Relaxed structures from a DFT study of these cases:
- an O vacancy near the interface of amorphous Al2O3 on amorphous InGaZnO4
- an O vacancy with added 2 H near the interface of amorphous Al2O3 on amorphous InGaZnO4

They can include metastable forms and reference structures, such as a clean host or a free molecule. Learned potentials proposed many of the starting structures, and made any amorphous part.

A periodic cell (Al52Ga20H2In20O157Zn20, charge +2), relaxed in r2SCAN:
271
Lattice="11 0 0 0 11 0 0 0 25.6374" pbc="T T T"
O 7.605 9.489 0.219
Ga 8.321 3.759 0.319
O 0.3 9.921 0.25
In 2.6 3.949 0.496
O 5.714 7.183 0.645
Zn 6.994 0.261 0.711
Zn 3.578 0.53 0.674
Ga 5.714 5.3 1.086
O 8.99 5.339 1.092
In 3.591 7.507 1.095
In 9.434 9.092 1.063
O 5.882 3.231 1.183
In 10.97 6.148 1.177
O 1.409 7.723 1.151
O 3.86 5.378 1.338
O 3.106 2.197 1.629
O 9.102 2.669 1.616
Zn 0.004 2.898 1.642
O 3.354 9.807 1.593
O 0.427 0.976 1.749
Zn 1.477 9.645 1.861
O 0.944 4.476 2.186
O 5.828 0.282 2.358
O 8.78 10.623 2.451
Ga 5.79 2.117 2.578
O 9.637 7.554 2.55
O 6.399 5.566 2.878
Zn 8.449 5.829 2.941
Ga 10.355 0.322 3.075
O 4.29 7.698 3.108
Ga 2.833 2.024 3.42
Zn 8.825 2.895 3.503
O 0.378 9.739 3.498
In 4.277 9.882 3.486
O 1.021 6.722 3.731
O 7.146 2.088 3.838
O 4.579 2.689 3.886
Zn 4.961 4.703 3.957
Ga 1.332 4.878 3.973
Ga 10.714 7.999 3.997
O 2.91 0.362 4.141
In 7.356 10.92 4.131
O 9.318 4.563 4.267
Zn 2.842 7.138 4.27
In 6.018 7.325 4.311
O 1.641 3.006 4.37
O 10.091 1.48 4.484
O 6.006 9.392 4.498
O 3.188 5.207 4.58
O 7.917 6.931 5.018
Zn 1.597 10.22 5.007
O 2.935 8.845 5.142
Ga 5.677 2.416 5.499
O 6.118 4.229 5.536
O 8.744 10.053 5.474
Zn 0.085 2.957 5.629
O 10.653 8.145 5.811
O 0.811 4.881 5.891
In 8.201 5.014 5.94
O 6.553 0.893 5.956
O 5.072 6.826 6.166
In 2.763 4.018 6.358
In 9.74 0.547 6.454
O 4.098 2.297 6.591
In 8.637 8.255 6.619
Zn 0.23 6.494 6.715
O 0.802 10.757 6.705
In 3.843 8.27 6.936
O 9.691 2.623 7.033
Zn 2.69 0.897 7.104
O 1.454 2.509 7.172
Zn 5.572 5.362 7.399
O 9.347 6.302 7.388
O 4.108 10.368 7.37
O 1.718 7.612 7.589
In 6.26 10.811 7.672
O 7.364 4.439 7.783
Ga 0.765 9.222 7.768
O 7.014 8.829 7.871
O 8.354 0.431 8.1
O 3.922 4.478 8.054
In 8.012 2.562 8.443
O 10.066 9.027 8.527
Ga 4.314 2.682 8.556
O 6.001 1.869 8.65
In 0.182 3.045 8.745
Zn 8.443 5.55 9.002
O 3.24 1.144 9.136
O 4.143 8.257 9.051
O 5.885 6.032 9.345
O 1.849 9.726 9.272
Ga 3.775 10.146 9.279
Zn 2.212 7.536 9.546
O 10.829 1.187 9.628
O 9.38 3.864 9.603
In 6.245 8.073 9.661
O 5.592 10.369 9.922
In 9.26 10.92 9.895
Zn 1.53 0.489 10.021
O 1.594 3.816 10.063
Ga 10 7.925 10.061
O 8.337 7.08 10.246
O 4.439 3.348 10.419
Ga 4.636 5.212 10.407
O 0.44 6.881 10.365
Zn 6.036 1.36 10.545
O 8.017 1.548 10.576
O 3.092 6.342 10.802
Ga 2.789 2.899 11.227
O 9.736 9.401 11.188
In 9.087 3.003 11.564
In 1.157 5.257 11.566
O 3.345 9.332 11.582
O 2.09 1.262 11.694
O 5.879 8.347 11.937
Ga 4.19 7.387 11.997
Zn 5.058 10.257 12.046
O 5.22 5.796 12.133
Zn 8.075 6.486 12.104
O 5.2 1.175 12.236
O 10.885 3.42 12.341
O 8.144 4.655 12.447
O 2.697 4.091 12.628
O 10.177 0.388 13.017
Ga 2.212 9.161 13.028
Ga 0.921 1.119 13.068
Ga 9.868 9.398 13.057
O 8.424 8.074 13.278
O 0.487 8.388 13.359
Zn 4.327 4.643 13.458
O 0.408 5.618 13.541
O 3.264 7.682 13.555
Ga 6.008 1.84 13.709
O 7.862 2.13 13.659
Ga 6.674 8.451 13.711
O 6.14 10.182 13.968
O 1.734 10.663 13.985
O 5.904 3.667 14.057
Al 0.064 3.939 14.083
Al 7.727 4.036 14.054
O 0.841 2.329 14.394
Al 0.617 7.015 14.55
In 9.349 1.252 14.897
O 9.415 3.688 14.885
O 7.501 5.604 14.99
O 9.801 9.954 15.039
H 10.75 10.184 14.991
O 5.81 7.655 15.231
O 5.194 1.309 15.338
O 4.174 5.75 15.276
Al 3.726 7.578 15.336
O 3.647 9.518 15.284
Al 5.146 10.521 15.369
O 2.016 6.834 15.594
O 10.31 7.166 15.716
Al 2.176 10.417 15.725
O 3.111 3.428 15.771
Al 5.866 5.735 15.818
O 0.713 4.272 15.941
Al 2.487 5.101 16.021
Al 8.687 6.483 16.041
Al 1.467 2.526 16.09
H 8.108 0.466 16.223
O 2.333 1.012 16.339
Al 4.637 2.75 16.363
O 8.305 8.232 16.416
O 0.791 9.505 16.409
Al 10.038 8.805 16.489
O 10.605 1.897 16.584
Al 9.849 3.59 16.713
O 5.784 4.114 16.727
O 5.665 9.766 16.868
Al 6.645 8.257 16.952
O 8.081 2.791 17.237
O 8.943 5.129 17.175
O 3.965 7.669 17.291
O 6.689 6.405 17.356
Al 7.296 4.325 17.625
Al 7.929 1.152 17.794
O 2.525 5.242 17.798
O 2.911 10.21 17.771
O 4.376 1.981 17.924
Al 4.328 9.269 17.932
O 1.608 2.623 18.05
Al 1.222 9.595 18.147
Al 2.732 1.11 18.182
Al 2.803 6.859 18.384
O 10.231 9.077 18.399
O 10.358 3.527 18.51
O 6.551 0.515 18.647
Al 10.935 1.792 18.611
O 1.45 7.946 18.639
O 9.374 0.775 18.72
Al 1.218 4.317 18.677
O 6.802 8.496 18.738
O 0.942 0.216 18.806
O 0.162 5.746 18.873
Al 9.496 5.051 19.239
Al 7.253 6.778 19.165
O 7.52 4.757 19.326
O 9.002 6.853 19.317
Al 10.765 7.413 19.298
Al 5.195 1.528 19.476
Al 9.529 10.271 19.626
O 4.623 9.322 19.693
Al 6.443 9.955 19.842
O 3.417 0.924 19.901
O 3.534 6.712 19.974
O 0.494 1.924 20.419
O 1.929 4.25 20.358
O 6.01 6.387 20.372
O 6.064 2.807 20.453
O 8.067 10.154 20.521
Al 1.024 0.211 20.709
Al 6.196 4.622 20.819
Al 4.91 7.75 20.816
O 2.127 9.773 20.816
O 5.636 0.355 20.878
O 9.816 4.725 20.957
O 0.152 7.484 21.015
O 10.524 10.317 21.031
Al 3.817 10.492 20.964
Al 3.002 5.469 21.103
Al 1.328 2.998 21.488
O 6.27 8.777 21.488
O 4.428 4.554 21.645
Al 6.655 1.663 21.838
Al 1.717 8.188 21.791
Al 0.101 5.79 21.852
O 3.647 8.261 22.028
O 1.869 6.29 22.173
Al 7.652 9.62 22.168
O 8.318 2.342 22.257
O 7.235 4.856 22.316
Al 8.918 4.2 22.412
O 1.034 0.481 22.508
O 2.724 2.459 22.503
O 0.473 3.983 22.646
O 3.913 10.949 22.762
Al 4.181 3.357 22.931
Al 10.655 10.241 22.862
O 7.033 0.105 23.018
O 9.125 9.081 22.995
O 5.651 2.392 23.133
O 9.821 5.946 23.108
Al 2.5 0.856 23.31
O 0.825 8.879 23.279
O 5.065 6.452 23.551
Al 6.614 5.767 23.719
Al 4.175 7.914 23.661
Al 9.309 7.466 23.785
Al 5.392 10.839 23.762
Al 8.749 1.728 23.885
O 10.046 0.535 24.174
O 9.35 3.549 24.215
O 7.608 7.179 24.201
Al 0.134 3.94 24.347
O 5.386 9.132 24.263
O 4.095 3.48 24.692
O 2.853 8.035 24.782
O 2.171 0.524 24.963
Al 5.749 2.648 25.034
Al 1.075 8.404 25.028
O 6.718 4.613 25.101
O 5.233 0.819 25.245
O 7.54 1.958 25.188
O 1.026 5.159 25.224
O 10.303 7.672 25.239
Al 6.585 8.231 25.216
O 0.619 2.579 25.352
Al 0.473 0.747 25.513

A periodic cell (Al52Ga20H2In20O157Zn20, charge +2), relaxed in r2SCAN:
271
Lattice="11 0 0 0 11 0 0 0 25.6374" pbc="T T T"
O 7.588 9.487 0.22
O 0.283 9.914 0.244
Ga 8.318 3.757 0.315
In 2.591 3.947 0.507
Zn 6.983 0.262 0.709
Zn 3.563 0.533 0.676
O 5.707 7.189 0.66
Ga 5.706 5.303 1.079
O 8.983 5.334 1.101
In 3.584 7.512 1.097
In 9.418 9.085 1.053
O 5.861 3.237 1.174
In 10.961 6.141 1.178
O 1.398 7.72 1.158
O 3.852 5.381 1.346
O 9.099 2.667 1.615
Zn 0.002 2.896 1.641
O 3.329 9.831 1.631
O 0.418 0.968 1.745
O 3.102 2.191 1.656
Zn 1.452 9.644 1.853
O 0.942 4.474 2.192
O 5.819 0.289 2.371
O 8.764 10.626 2.44
Ga 5.764 2.126 2.565
O 9.622 7.558 2.551
O 6.393 5.571 2.874
Zn 8.444 5.824 2.947
Ga 10.338 0.325 3.067
O 4.285 7.707 3.11
Ga 2.835 2.028 3.448
Zn 8.829 2.903 3.501
O 0.361 9.741 3.499
In 4.247 9.893 3.519
O 0.995 6.71 3.743
O 7.13 2.12 3.822
O 4.58 2.711 3.893
Zn 4.955 4.721 3.952
Ga 1.312 4.87 3.991
Ga 10.697 8 3.998
In 7.344 10.928 4.108
Zn 2.822 7.129 4.231
O 2.915 0.396 4.254
O 9.342 4.566 4.269
In 6.022 7.333 4.298
O 1.621 3.009 4.37
O 10.075 1.48 4.479
O 5.991 9.404 4.51
O 3.182 5.208 4.591
O 7.917 6.916 5.01
Zn 1.549 10.215 5.025
O 2.889 8.836 5.118
Ga 5.747 2.456 5.467
O 6.155 4.274 5.531
O 8.722 10.048 5.458
Zn 0.117 2.935 5.653
O 10.641 8.149 5.816
O 0.831 4.888 5.931
O 6.641 0.946 5.954
In 8.246 5.003 5.957
O 5.072 6.831 6.15
In 9.71 0.55 6.443
In 2.792 4.062 6.399
O 4.178 2.361 6.585
In 8.627 8.242 6.582
Zn 0.249 6.514 6.734
O 0.746 10.752 6.712
In 3.812 8.261 6.891
Zn 2.775 0.937 6.984
O 9.733 2.621 7.049
O 1.513 2.503 7.164
O 4.163 10.389 7.251
Zn 5.628 5.363 7.359
O 9.36 6.316 7.396
O 1.696 7.647 7.624
In 6.333 10.839 7.636
O 7.409 4.416 7.804
O 7.027 8.851 7.818
Ga 0.733 9.253 7.819
O 8.418 0.418 8.144
O 3.986 4.503 8.095
In 8.082 2.551 8.513
Ga 4.4 2.685 8.542
O 6.063 1.837 8.676
In 0.236 3.052 8.749
O 10.08 9.054 8.681
Zn 8.523 5.517 9.021
O 4.14 8.296 8.989
O 3.306 1.158 9.066
Ga 3.796 10.203 9.115
O 1.892 9.801 9.235
O 5.912 6.077 9.298
O 9.446 3.832 9.644
Zn 2.227 7.639 9.6
In 6.24 8.106 9.58
O 10.879 1.224 9.717
O 5.574 10.34 9.894
Zn 1.613 0.556 10.015
O 1.675 3.882 10.006
In 9.341 10.9 9.969
Ga 9.949 7.906 10.191
Ga 4.642 5.242 10.31
O 8.28 7.046 10.265
O 4.549 3.364 10.412
O 0.477 6.964 10.444
Zn 6.113 1.353 10.586
O 8.064 1.507 10.604
O 3.168 6.371 10.785
Ga 2.859 2.989 11.174
O 9.67 9.376 11.356
O 3.205 9.23 11.541
In 1.188 5.307 11.584
O 2.24 1.337 11.666
In 9.288 2.822 11.655
Zn 4.829 10.278 11.855
Zn 7.55 6.164 11.952
Ga 4.166 7.42 12.024
O 5.404 5.906 12.058
O 5.739 8.527 12.124
O 5.315 1.039 12.297
O 0.008 3.649 12.301
O 8.106 4.415 12.413
O 2.836 4.201 12.54
O 10.179 1.006 12.785
Ga 0.997 1.256 12.996
Ga 2.101 9.114 13.001
O 8.268 7.723 13.236
Ga 9.695 8.99 13.171
Zn 4.412 4.707 13.423
O 0.447 8.303 13.394
O 0.639 5.63 13.646
O 3.197 7.649 13.576
Ga 5.997 1.844 13.767
Ga 6.632 8.305 13.764
O 7.817 2.054 13.942
O 1.674 10.691 13.852
O 5.889 3.663 14.031
Al 0.126 3.996 14.09
Al 7.758 3.962 14.087
O 0.994 2.44 14.357
O 6.488 10.124 14.381
Al 0.654 7.017 14.647
O 9.422 9.956 14.735
In 9.499 1.129 14.821
O 9.474 3.769 14.841
H 7.366 10.328 14.769
O 7.441 5.553 15.01
O 3.616 9.57 15.217
O 4.144 5.733 15.263
O 5.715 7.643 15.265
O 5.146 1.296 15.358
Al 3.709 7.578 15.358
Al 5.087 10.542 15.505
O 10.232 7.236 15.643
Al 2.066 10.455 15.594
O 2.019 6.879 15.726
O 3.108 3.431 15.811
Al 5.824 5.694 15.858
O 0.714 4.285 16.014
Al 2.481 5.097 16.046
Al 8.646 6.479 16.019
Al 1.474 2.533 16.095
Al 9.897 8.955 16.238
O 2.316 0.997 16.305
O 0.636 9.611 16.287
H 8.176 0.311 16.355
Al 4.605 2.736 16.4
O 8.204 8.228 16.366
O 10.609 1.889 16.511
Al 9.849 3.583 16.669
O 5.76 4.082 16.755
Al 6.574 8.237 17.003
O 5.575 9.746 16.964
O 8.084 2.77 17.198
O 8.927 5.127 17.161
O 3.951 7.658 17.309
O 6.642 6.394 17.371
Al 7.298 4.29 17.62
O 2.818 10.174 17.741
Al 7.938 1.135 17.793
O 2.539 5.222 17.822
O 4.342 1.926 17.929
Al 4.222 9.249 17.989
Al 1.08 9.602 18.035
O 1.591 2.594 18.051
Al 2.685 1.057 18.174
Al 2.739 6.862 18.369
O 10.178 9.115 18.356
O 10.347 3.518 18.484
Al 10.925 1.794 18.64
O 1.393 7.97 18.563
O 6.546 0.524 18.66
Al 1.2 4.308 18.653
O 0.911 0.205 18.798
O 9.366 0.818 18.767
O 0.152 5.748 18.848
O 6.795 8.478 18.769
Al 9.49 5.047 19.213
Al 7.234 6.754 19.172
Al 10.729 7.43 19.243
O 7.503 4.741 19.319
O 8.982 6.84 19.299
Al 5.17 1.507 19.48
Al 9.512 10.28 19.62
O 4.599 9.316 19.717
Al 6.43 9.953 19.839
O 3.385 0.891 19.901
O 3.48 6.736 19.967
O 1.899 4.247 20.349
O 0.491 1.91 20.428
O 5.975 6.37 20.369
O 6.029 2.799 20.458
O 8.051 10.157 20.524
Al 1.017 0.189 20.705
Al 6.17 4.61 20.817
Al 4.889 7.743 20.816
O 2.118 9.758 20.845
O 5.613 0.346 20.887
O 9.802 4.718 20.935
O 0.144 7.48 20.969
O 10.51 10.308 21.029
Al 3.798 10.481 20.983
Al 2.972 5.471 21.087
Al 1.313 2.996 21.486
O 6.255 8.765 21.498
O 4.398 4.561 21.646
Al 6.634 1.659 21.839
Al 0.077 5.794 21.818
Al 1.697 8.175 21.779
O 3.635 8.236 22.04
O 1.839 6.282 22.169
Al 7.636 9.617 22.166
O 8.3 2.342 22.257
O 7.22 4.853 22.309
Al 8.909 4.198 22.398
O 1.02 0.467 22.513
O 2.705 2.456 22.508
O 0.443 3.973 22.64
O 3.898 10.944 22.776
Al 4.16 3.362 22.933
Al 10.641 10.233 22.855
O 7.016 0.103 23.023
O 9.108 9.08 22.999
O 5.633 2.398 23.135
O 9.803 5.95 23.083
Al 2.482 0.852 23.312
O 0.799 8.856 23.275
O 5.054 6.44 23.589
Al 6.609 5.762 23.716
Al 4.163 7.904 23.669
Al 9.3 7.463 23.778
Al 5.378 10.832 23.77
Al 8.735 1.728 23.883
O 10.031 0.535 24.177
O 9.338 3.55 24.216
O 7.601 7.174 24.204
Al 0.126 3.936 24.342
O 5.371 9.126 24.271
O 4.077 3.476 24.697
O 2.843 8.041 24.793
O 2.158 0.522 24.968
Al 5.736 2.648 25.03
Al 1.059 8.394 25.024
O 6.715 4.613 25.103
O 7.528 1.958 25.19
O 1.016 5.154 25.225
O 10.291 7.659 25.239
Al 6.574 8.225 25.215
O 5.222 0.816 25.253
O 0.611 2.577 25.353
Al 0.455 0.744 25.506

A periodic cell (Al52Ga20H2In20O157Zn20, charge +2), relaxed in r2SCAN:
271
Lattice="11 0 0 0 11 0 0 0 25.6374" pbc="T T T"
O 7.578 9.481 0.218
O 0.271 9.91 0.239
Ga 8.29 3.755 0.317
In 2.569 3.945 0.509
O 5.679 7.175 0.623
Zn 6.963 0.256 0.701
Zn 3.546 0.533 0.679
Ga 5.688 5.298 1.074
O 8.958 5.335 1.085
In 3.564 7.508 1.095
O 1.383 7.716 1.142
In 9.409 9.082 1.059
O 5.864 3.234 1.172
In 10.944 6.137 1.169
O 3.835 5.379 1.333
O 3.09 2.192 1.649
O 9.079 2.666 1.612
Zn 10.983 2.892 1.646
O 3.325 9.82 1.615
O 0.4 0.966 1.744
Zn 1.448 9.637 1.851
O 0.926 4.475 2.181
O 5.818 0.285 2.359
O 9.633 7.544 2.542
O 8.771 10.609 2.453
Ga 5.776 2.119 2.566
O 6.387 5.572 2.859
Zn 8.437 5.817 2.944
Ga 10.346 0.306 3.083
O 4.283 7.705 3.099
Ga 2.841 2.023 3.446
Zn 8.836 2.888 3.509
O 0.376 9.731 3.504
In 4.248 9.887 3.509
O 1.024 6.716 3.732
O 7.137 2.103 3.827
O 4.588 2.699 3.887
Zn 4.972 4.707 3.958
Ga 1.321 4.875 3.98
Ga 10.709 7.986 3.99
In 7.354 10.919 4.125
O 2.905 0.379 4.226
O 1.621 3.013 4.349
O 9.349 4.561 4.253
Zn 2.847 7.127 4.268
In 6.021 7.329 4.293
O 10.082 1.468 4.485
O 5.997 9.397 4.492
O 3.194 5.2 4.574
O 7.919 6.91 4.998
Zn 1.563 10.195 5.048
O 2.922 8.837 5.14
Ga 5.761 2.441 5.472
O 6.175 4.26 5.52
O 8.739 10.048 5.469
Zn 0.131 2.927 5.639
O 10.641 8.135 5.8
O 0.843 4.894 5.925
O 6.638 0.922 5.964
In 8.268 5.004 5.952
O 5.069 6.833 6.141
In 2.805 4.062 6.381
In 9.734 0.538 6.468
O 4.184 2.359 6.57
In 8.632 8.237 6.581
Zn 0.267 6.526 6.737
O 0.767 10.738 6.736
In 3.855 8.286 6.925
Zn 2.804 0.928 7.02
O 9.746 2.627 7.032
O 1.531 2.499 7.146
O 4.175 10.393 7.308
Zn 5.65 5.383 7.356
O 9.372 6.322 7.392
O 1.712 7.662 7.638
In 6.356 10.837 7.678
O 7.427 4.425 7.792
O 7.046 8.836 7.841
Ga 0.767 9.271 7.885
O 4.003 4.518 8.06
O 8.446 0.417 8.165
In 8.104 2.559 8.495
Ga 4.425 2.708 8.517
O 6.087 1.87 8.648
In 0.261 3.081 8.718
O 10.116 9.068 8.735
Zn 8.505 5.551 9.018
O 4.176 8.297 9.025
O 3.335 1.189 9.07
Ga 3.843 10.202 9.205
O 5.963 6.091 9.291
O 1.932 9.805 9.292
O 9.477 3.867 9.613
Zn 2.264 7.611 9.592
In 6.288 8.13 9.65
O 10.899 1.243 9.662
O 5.633 10.387 9.896
Zn 1.633 0.595 9.971
O 1.692 3.897 9.996
In 9.367 10.931 10.02
Ga 9.981 7.918 10.242
Ga 4.703 5.259 10.308
O 8.33 7.033 10.314
O 4.578 3.395 10.38
O 0.521 6.984 10.483
Zn 6.114 1.391 10.563
O 8.076 1.554 10.586
O 3.205 6.363 10.786
Ga 2.907 3 11.139
O 9.666 9.389 11.398
O 2.279 1.355 11.626
In 9.311 2.894 11.579
In 1.229 5.307 11.587
O 3.342 9.292 11.59
O 5.874 8.4 11.919
Zn 7.542 6.192 12
Ga 4.22 7.427 11.995
Zn 5.027 10.278 12.029
O 5.419 5.855 12.072
O 5.277 1.165 12.242
O 0.046 3.627 12.305
O 8.122 4.42 12.425
O 10.205 0.993 12.624
O 2.831 4.16 12.555
Ga 1.014 1.29 12.902
Ga 2.158 9.134 12.985
Ga 9.707 9.044 13.224
O 8.281 7.784 13.324
Zn 4.442 4.648 13.389
O 0.477 8.342 13.413
O 3.232 7.636 13.543
O 0.621 5.633 13.638
Ga 6.628 8.434 13.729
Ga 6.012 1.761 13.783
O 1.655 10.722 13.802
O 7.829 2.008 14.019
O 5.901 3.607 14.041
O 6.022 10.137 13.999
Al 7.741 3.922 14.08
Al 0.115 4.001 14.087
O 0.857 2.353 14.376
Al 0.659 7.028 14.627
In 9.648 1.195 14.658
O 9.466 3.752 14.834
O 9.492 10.042 14.808
O 7.436 5.522 14.996
O 4.125 5.712 15.243
O 5.722 7.625 15.235
Al 3.69 7.564 15.335
O 3.479 9.511 15.263
O 5.09 1.266 15.364
Al 4.985 10.489 15.363
Al 1.978 10.454 15.541
O 10.236 7.235 15.629
O 2.014 6.854 15.71
O 3.072 3.395 15.796
Al 5.807 5.684 15.803
O 0.696 4.254 15.996
Al 2.483 5.079 16.028
Al 8.645 6.479 15.968
Al 1.448 2.511 16.096
O 2.256 0.96 16.316
Al 9.908 8.942 16.253
O 0.64 9.58 16.315
H 8.033 0.142 16.433
Al 4.581 2.707 16.393
O 8.207 8.221 16.365
O 10.532 1.857 16.532
Al 9.832 3.578 16.658
O 5.718 4.076 16.734
H 7.364 10.935 16.728
Al 6.546 8.216 16.933
O 5.572 9.756 16.854
O 8.913 5.121 17.127
O 8.007 2.766 17.22
O 6.632 6.361 17.349
O 3.961 7.656 17.301
Al 7.255 4.354 17.578
O 2.521 5.215 17.809
O 2.83 10.183 17.825
Al 4.25 9.263 17.949
O 4.292 1.931 17.952
O 1.555 2.586 18.042
Al 7.84 1.338 18.137
Al 1.106 9.589 18.052
Al 2.654 1.036 18.179
Al 2.746 6.859 18.351
O 10.163 9.103 18.358
O 10.299 3.499 18.476
Al 10.907 1.789 18.629
Al 1.184 4.305 18.644
O 1.379 7.942 18.554
O 6.455 0.512 18.693
O 6.743 8.483 18.715
O 0.865 0.196 18.794
O 9.329 0.808 18.796
O 0.119 5.728 18.831
Al 7.208 6.767 19.141
Al 9.456 5.038 19.205
Al 10.713 7.412 19.227
O 7.486 4.725 19.297
O 8.955 6.836 19.283
Al 5.069 1.503 19.53
Al 9.496 10.241 19.625
O 4.578 9.306 19.704
O 3.32 0.891 19.942
Al 6.38 9.915 19.866
O 3.467 6.721 19.96
O 1.876 4.237 20.339
O 5.961 6.362 20.343
O 0.457 1.909 20.42
O 6.032 2.774 20.44
O 8.017 10.153 20.508
Al 0.99 0.19 20.701
Al 6.16 4.602 20.798
Al 4.864 7.723 20.805
O 2.067 9.739 20.825
O 5.563 0.332 20.908
O 9.776 4.71 20.926
O 0.115 7.467 20.956
O 10.478 10.312 21.037
Al 3.75 10.438 20.996
Al 2.954 5.457 21.075
Al 1.288 2.989 21.481
O 6.245 8.747 21.472
O 4.382 4.535 21.617
Al 0.054 5.785 21.811
Al 1.662 8.168 21.769
Al 6.61 1.64 21.853
O 3.617 8.267 22.02
O 1.823 6.28 22.152
Al 7.615 9.609 22.163
O 8.278 2.329 22.251
O 7.199 4.845 22.294
Al 8.889 4.197 22.396
O 1.002 0.467 22.505
O 2.68 2.461 22.509
O 0.42 3.974 22.631
O 3.859 10.932 22.784
Al 4.138 3.363 22.932
Al 10.621 10.233 22.86
O 6.985 0.089 23.014
O 9.086 9.075 22.991
O 5.607 2.394 23.129
O 9.778 5.946 23.072
Al 2.457 0.857 23.316
O 0.776 8.851 23.267
O 5.03 6.441 23.514
Al 6.581 5.76 23.699
Al 4.143 7.905 23.651
Al 9.279 7.458 23.774
Al 5.347 10.828 23.767
Al 8.727 1.734 23.883
O 10.014 0.531 24.172
O 9.318 3.549 24.204
O 7.576 7.171 24.186
Al 0.106 3.933 24.338
O 5.359 9.119 24.253
O 4.059 3.478 24.694
O 2.826 8.034 24.777
O 2.138 0.526 24.97
Al 5.719 2.649 25.027
Al 1.044 8.39 25.017
O 6.686 4.608 25.083
O 5.202 0.815 25.245
O 7.511 1.954 25.179
O 0.998 5.152 25.212
O 10.271 7.657 25.23
Al 6.561 8.226 25.207
O 0.584 2.574 25.349
Al 0.437 0.741 25.514
